Relaxed structures: I4/mmm Ca2ZnN2(001) on I4/mmm Ba2ZrO4(001)

5 cells of Ca2ZnN2(001) on 4 of Ba2ZrO4(001), with [120] along [010]; the film is strained by +5.0% and +5.0% in the plane and −1.8% along its normal. The learned potential PET-MAD placed the film on the substrate, for up to three pairs of terminations. DFT then relaxed up to 6 Å on each side of the interface, with the rest of the substrate held and the rest of the film rigid, and the same atoms of each slab alone.

The interface (24 Ba, 40 Ca, 40 N, 48 O, 20 Zn and 12 Zr atoms), relaxed in r2SCAN+rVV10:
184
Lattice="8.3632 0 0 0 8.3632 0 0 0 56" pbc="T T F"
O 4.17 0.004 6.81
O 8.352 0.004 6.81
O 4.17 4.186 6.81
O 8.352 4.186 6.81
Ba 2.094 2.093 6.928
Ba 6.276 2.093 6.928
Ba 2.094 6.275 6.928
Ba 6.276 6.275 6.928
Zr 4.179 0.002 8.874
Zr 8.36 0.002 8.874
O 4.175 2.093 8.88
O 8.357 2.093 8.88
O 2.086 4.179 8.877
Zr 4.179 4.184 8.874
O 6.268 4.179 8.877
Zr 8.36 4.184 8.874
O 4.175 6.275 8.88
O 8.357 6.275 8.88
O 2.086 8.36 8.877
O 6.268 8.36 8.877
Ba 2.088 2.091 10.882
Ba 6.269 2.091 10.882
Ba 2.088 6.273 10.882
Ba 6.269 6.273 10.882
O 4.176 0.008 11.024
O 8.358 0.008 11.024
O 4.176 4.19 11.024
O 8.358 4.19 11.024
O 2.091 2.091 13.487
O 6.272 2.091 13.487
O 2.091 6.272 13.487
O 6.272 6.272 13.487
Ba 0 0 13.623
Ba 4.182 0 13.623
Ba 0 4.182 13.623
Ba 4.182 4.182 13.623
O 2.091 0 15.606
O 6.272 0 15.606
O 0 2.091 15.606
Zr 2.091 2.091 15.606
O 4.182 2.091 15.606
Zr 6.272 2.091 15.606
O 2.091 4.182 15.606
O 6.272 4.182 15.606
O 0 6.272 15.606
Zr 2.091 6.272 15.606
O 4.182 6.272 15.606
Zr 6.272 6.272 15.606
Ba 0 0 17.588
Ba 4.182 0 17.588
Ba 0 4.182 17.588
Ba 4.182 4.182 17.588
O 2.091 2.091 17.724
O 6.272 2.091 17.724
O 2.091 6.272 17.724
O 6.272 6.272 17.724
O 4.108 0.024 20.203
O 0.026 0.068 20.202
O 4.151 4.1 20.203
O 0.079 4.153 20.202
Ba 2.091 2.088 20.33
Ba 2.091 6.271 20.349
Ba 6.272 6.272 20.329
Ba 6.271 2.087 20.35
O 6.254 0.007 22.228
O 6.29 4.168 22.222
O 0.021 6.287 22.232
O 4.162 6.25 22.226
Zr 8.351 0.008 22.313
Zr 0.011 4.19 22.312
Zr 4.193 4.167 22.314
Zr 4.17 8.349 22.315
O 2.074 0.028 22.419
O 0.021 2.104 22.418
O 4.16 2.071 22.423
O 2.107 4.147 22.426
Ba 6.272 6.269 24.167
Ba 2.088 2.086 24.292
O 4.377 4.232 24.406
O 8.304 4.363 24.406
O 4.228 8.163 24.407
O 8.174 8.311 24.407
Ba 6.279 2.094 24.471
Ba 2.092 6.268 24.465
Ca 4.597 4.184 26.628
Ca 8.354 4.595 26.628
Ca 4.186 7.941 26.628
Ca 7.944 8.352 26.628
N 6.271 6.269 26.913
N 4.476 1.853 27.016
N 8.062 2.321 27.014
N 2.322 4.475 27.012
N 1.855 8.062 27.018
Ca 2.087 2.087 27.467
Zn 6.266 6.266 28.738
Zn 4.725 1.552 28.798
Zn 7.804 2.615 28.795
Zn 2.616 4.727 28.795
Zn 1.552 7.806 28.798
N 4.619 1.249 30.59
N 7.9 2.912 30.589
N 2.911 4.622 30.589
N 6.262 6.263 30.563
N 1.247 7.903 30.591
Ca 7.1 0.371 30.768
Ca 2.081 2.082 30.834
Ca 5.426 3.792 30.768
Ca 0.371 5.426 30.768
Ca 3.792 7.101 30.768
Ca 4.591 1.246 32.913
Ca 7.936 2.918 32.913
Ca 2.918 4.591 32.913
Ca 6.264 6.264 32.913
Ca 1.246 7.936 32.913
N 7.094 0.407 33.1
N 2.076 2.08 33.1
N 5.422 3.753 33.1
N 0.404 5.425 33.1
N 3.749 7.098 33.1
Zn 7.097 0.408 34.918
Zn 2.079 2.081 34.918
Zn 5.424 3.754 34.918
Zn 0.406 5.426 34.918
Zn 3.752 7.099 34.918
N 7.096 0.409 36.736
N 2.078 2.081 36.736
N 5.423 3.754 36.736
N 0.406 5.427 36.736
N 3.751 7.099 36.736
Ca 4.591 1.246 36.926
Ca 7.936 2.919 36.926
Ca 2.918 4.591 36.926
Ca 6.264 6.264 36.926
Ca 1.246 7.936 36.926
Ca 7.1 0.409 39.064
Ca 2.082 2.082 39.064
Ca 5.427 3.755 39.064
Ca 0.409 5.427 39.064
Ca 3.755 7.1 39.064
N 4.585 1.244 39.251
N 7.931 2.916 39.251
N 2.913 4.589 39.251
N 6.258 6.262 39.251
N 1.24 7.934 39.251
Zn 4.588 1.245 41.069
Zn 7.933 2.917 41.069
Zn 2.915 4.59 41.069
Zn 6.261 6.263 41.069
Zn 1.243 7.935 41.069
N 4.587 1.245 42.888
N 7.933 2.918 42.888
N 2.914 4.59 42.888
N 6.26 6.263 42.888
N 1.242 7.936 42.888
Ca 7.1 0.41 43.077
Ca 2.082 2.082 43.077
Ca 5.427 3.755 43.077
Ca 0.409 5.428 43.077
Ca 3.755 7.1 43.077
Ca 4.591 1.245 45.194
Ca 7.936 2.918 45.194
Ca 2.918 4.59 45.194
Ca 6.263 6.263 45.194
Ca 1.246 7.936 45.194
N 7.099 0.406 45.384
N 2.081 2.079 45.384
N 5.427 3.751 45.384
N 0.409 5.424 45.384
N 3.754 7.096 45.384
Zn 7.104 0.41 47.202
Zn 2.086 2.083 47.202
Zn 5.431 3.755 47.202
Zn 0.413 5.428 47.202
Zn 3.758 7.101 47.202
N 7.102 0.411 49.027
N 2.084 2.084 49.027
N 5.429 3.756 49.027
N 0.411 5.429 49.027
N 3.757 7.101 49.027
Ca 4.602 1.246 49.219
Ca 7.947 2.918 49.219
Ca 2.929 4.591 49.219
Ca 6.275 6.264 49.219
Ca 1.257 7.936 49.219

The strained slab of I4/mmm Ca2ZnN2(001) alone (40 Ca, 40 N and 20 Zn atoms), relaxed in r2SCAN+rVV10:
100
Lattice="8.3632 0 0 0 8.3632 0 0 0 35.84" pbc="T T F"
Ca 7.096 0.407 6.712
Ca 2.079 2.078 6.712
Ca 5.422 3.753 6.712
Ca 0.4 5.426 6.712
Ca 3.747 7.096 6.712
N 4.553 1.243 6.876
N 7.901 2.916 6.876
N 2.888 4.591 6.876
N 6.233 6.26 6.875
N 1.21 7.934 6.875
Zn 4.577 1.243 8.699
Zn 7.923 2.916 8.699
Zn 2.905 4.589 8.699
Zn 6.25 6.261 8.699
Zn 1.231 7.934 8.699
N 4.589 1.243 10.517
N 7.934 2.916 10.517
N 2.915 4.587 10.517
N 6.26 6.261 10.517
N 1.243 7.933 10.517
Ca 7.094 0.407 10.71
Ca 2.075 2.08 10.71
Ca 5.42 3.752 10.71
Ca 0.404 5.424 10.71
Ca 3.749 7.097 10.71
Ca 4.587 1.244 12.839
Ca 7.932 2.917 12.839
Ca 2.914 4.589 12.839
Ca 6.26 6.262 12.839
Ca 1.242 7.934 12.839
N 7.09 0.406 13.026
N 2.072 2.078 13.026
N 5.418 3.751 13.026
N 0.4 5.423 13.026
N 3.745 7.096 13.026
Zn 7.093 0.407 14.845
Zn 2.075 2.079 14.845
Zn 5.421 3.752 14.845
Zn 0.403 5.425 14.845
Zn 3.748 7.097 14.845
N 7.092 0.407 16.663
N 2.074 2.079 16.663
N 5.42 3.752 16.663
N 0.402 5.425 16.663
N 3.747 7.098 16.663
Ca 4.587 1.244 16.853
Ca 7.933 2.917 16.853
Ca 2.915 4.589 16.853
Ca 6.26 6.262 16.853
Ca 1.242 7.935 16.853
Ca 7.096 0.407 18.991
Ca 2.078 2.08 18.991
Ca 5.423 3.753 18.991
Ca 0.406 5.426 18.991
Ca 3.751 7.098 18.991
N 4.582 1.242 19.177
N 7.927 2.914 19.177
N 2.909 4.587 19.177
N 6.254 6.26 19.177
N 1.236 7.932 19.177
Zn 4.584 1.243 20.996
Zn 7.93 2.916 20.996
Zn 2.912 4.588 20.996
Zn 6.257 6.261 20.996
Zn 1.239 7.934 20.996
N 4.583 1.243 22.814
N 7.929 2.916 22.814
N 2.911 4.588 22.814
N 6.256 6.261 22.814
N 1.238 7.934 22.814
Ca 7.096 0.408 23.004
Ca 2.078 2.08 23.004
Ca 5.424 3.753 23.004
Ca 0.406 5.426 23.004
Ca 3.751 7.098 23.004
Ca 4.587 1.243 25.12
Ca 7.932 2.916 25.12
Ca 2.914 4.589 25.12
Ca 6.26 6.261 25.12
Ca 1.242 7.934 25.12
N 7.096 0.404 25.311
N 2.078 2.077 25.311
N 5.423 3.749 25.311
N 0.405 5.422 25.311
N 3.75 7.095 25.311
Zn 7.1 0.408 27.128
Zn 2.082 2.081 27.128
Zn 5.427 3.753 27.128
Zn 0.409 5.426 27.128
Zn 3.755 7.099 27.128
N 7.098 0.409 28.953
N 2.08 2.082 28.953
N 5.426 3.754 28.953
N 0.408 5.427 28.953
N 3.753 7.1 28.953
Ca 4.598 1.244 29.145
Ca 7.944 2.916 29.145
Ca 2.926 4.589 29.145
Ca 6.271 6.262 29.145
Ca 1.253 7.934 29.145
